Relaxed crystal structures

SrClF (Pnma), relaxed in r2SCAN:
{"group": "Pnma", "cell": {"a": 7.138, "b": 4.132, "c": 7.947}, "sites": [["Sr", "4c", 0.2945, 0.25, 0.1036], ["F", "4c", 0.1405, 0.25, 0.437], ["Cl", "4c", 0.0153, 0.25, 0.8226]]}

SrIF (P63/mmc), relaxed in r2SCAN:
{"group": "P6_3/mmc", "cell": {"a": 4.254, "c": 10.056}, "sites": [["I", "2a", 0, 0, 0], ["Sr", "2c", "1/3", "2/3", 0.25], ["F", "2d", "1/3", "2/3", 0.75]]}

SrClF (P-62m), relaxed in r2SCAN:
{"group": "P-62m", "cell": {"a": 6.892, "c": 4.257}, "sites": [["Sr", "1b", 0, 0, 0.5], ["Sr", "2c", "1/3", "2/3", 0], ["F", "3f", 0.2581, 0, 0], ["Cl", "3g", 0.5811, 0, 0.5]]}

Sr4Cl5F3 (Pm), relaxed in r2SCAN:
{"group": "Pm", "cell": {"a": 7.275, "b": 4.133, "c": 8.64, "beta": 90.98}, "sites": [["Sr", "1a", 0.29, 0, 0.095], ["Sr", "1a", 0.7862, 0, 0.4072], ["Sr", "1b", 0.6952, 0.5, 0.9121], ["Sr", "1b", 0.2094, 0.5, 0.654], ["Cl", "1a", 0.1787, 0, 0.4267], ["F", "1a", 0.6155, 0, 0.0343], ["F", "1b", 0.8766, 0.5, 0.5509], ["F", "1b", 0.3479, 0.5, 0.9305], ["Cl", "1a", 0.0073, 0, 0.8274], ["Cl", "1a", 0.5293, 0, 0.681], ["Cl", "1b", 0.9764, 0.5, 0.1623], ["Cl", "1b", 0.5137, 0.5, 0.2937]]}

Sr4I5F3 (P-62m), relaxed in r2SCAN:
{"group": "P-62m", "cell": {"a": 9.763, "c": 4.317}, "sites": [["Sr", "1a", 0, 0, 0], ["Sr", "3g", 0.3836, 0, 0.5], ["F", "3f", 0.2708, 0, 0], ["I", "3g", 0.7327, 0, 0.5], ["I", "2c", "1/3", "2/3", 0]]}
